Relaxed surfaces of KS4Cu4 (P-3m1)

Miller indices refer to the conventional cell with roughly a = 3.9 Å, c = 12.4 Å. A slab's termination, or an adsorbate's site, needn't be the most stable one. Unless it was free, the lattice is the bulk crystal's, which may come from another functional.

A (10-13) slab (16 Cu, 4 K and 16 S atoms), relaxed in r2SCAN:
36
Lattice="3.8158 0 0 1.9079 16.1987 0 0 0 25.5918" pbc="T T F"
S 1.908 3.498 8.146
Cu 3.816 4.461 8.335
S 3.816 13.401 8.477
K 3.816 10.313 8.567
Cu 1.908 5.834 8.814
S 3.816 7.005 9.145
Cu 1.908 12.947 9.422
S 3.816 0.152 9.695
Cu 3.816 15.132 9.94
Cu 1.908 3.068 10.419
Cu 3.816 5.35 10.8
S 3.816 1.79 10.947
S 1.908 11.332 10.993
K 1.908 8.112 11.416
S 1.908 4.895 11.949
Cu 3.816 10.846 12.046
S 3.816 14.386 12.144
Cu 1.908 13.133 12.497
Cu 3.816 1.063 13.095
S 3.816 16.009 13.447
Cu 1.908 3.35 13.546
S 3.816 9.301 13.643
K 3.816 6.084 14.176
S 3.816 2.864 14.598
S 1.908 12.406 14.645
Cu 1.908 8.846 14.791
Cu 3.816 11.128 15.173
Cu 3.816 15.263 15.652
S 1.908 14.044 15.896
Cu 3.816 1.248 16.17
S 1.908 7.191 16.447
Cu 3.816 8.362 16.778
K 1.908 3.883 17.025
S 1.908 0.795 17.115
Cu 1.908 9.735 17.256
S 3.816 10.698 17.446

A (10-11) slab (32 Cu, 8 K and 32 S atoms), relaxed in r2SCAN:
72
Lattice="7.6315 0 0 1.9079 13.2302 0 0 0 28.3592" pbc="T T F"
K 7.632 2.818 7.107
Cu 3.814 9.427 8.979
Cu 7.633 9.405 8.974
S 3.815 4.936 9.222
S 1.904 10.369 9.168
S 5.727 10.362 9.178
S 1.902 1.891 9.276
S 5.731 1.891 9.277
S 7.632 4.951 9.318
Cu 1.921 7.978 9.378
Cu 5.71 7.979 9.38
S 3.816 6.954 9.795
S 7.631 6.998 9.784
Cu 1.927 4.017 10.093
Cu 5.704 4.018 10.092
Cu 3.816 1.925 10.381
Cu 7.632 1.906 10.426
K 3.82 12.422 10.65
K 7.627 12.421 10.65
Cu 1.908 9.669 11.369
Cu 5.724 9.662 11.379
Cu 3.817 7.341 12.086
Cu 7.63 7.355 12.084
S 1.912 4.321 12.385
S 5.72 4.322 12.384
S 3.815 1.119 12.506
S 7.632 1.108 12.533
S 3.813 9.616 12.567
S 7.634 9.626 12.571
S 1.906 6.362 12.901
S 5.726 6.36 12.905
Cu 3.817 3.34 13.191
Cu 7.631 3.34 13.184
Cu 1.917 1.094 13.686
Cu 5.715 1.091 13.685
K 1.911 11.578 14.183
K 5.72 11.581 14.176
Cu 3.807 8.835 14.673
Cu 7.64 8.838 14.675
Cu 1.907 6.588 15.169
Cu 5.724 6.589 15.176
S 3.818 3.567 15.458
S 7.63 3.568 15.454
S 1.911 0.313 15.792
S 5.721 0.303 15.788
S 5.723 8.821 15.826
S 1.908 8.81 15.853
S 3.812 5.607 15.974
S 7.635 5.607 15.975
Cu 1.907 2.587 16.273
Cu 5.725 2.573 16.275
Cu 3.816 0.259 16.99
Cu 7.631 0.266 16.98
K 3.811 10.737 17.71
K 7.636 10.738 17.709
Cu 5.723 8.023 17.933
Cu 1.908 8.003 17.978
Cu 3.796 5.912 18.266
Cu 7.651 5.911 18.267
S 5.724 2.931 18.575
S 1.908 2.974 18.564
Cu 7.645 1.949 18.979
Cu 3.803 1.951 18.981
S 5.723 4.978 19.041
S 1.908 4.992 19.137
S 3.822 8.037 19.083
S 7.624 8.037 19.082
S 1.905 12.797 19.182
S 5.727 12.79 19.191
Cu 1.909 0.502 19.381
Cu 5.722 0.524 19.385
K 5.723 7.111 21.252
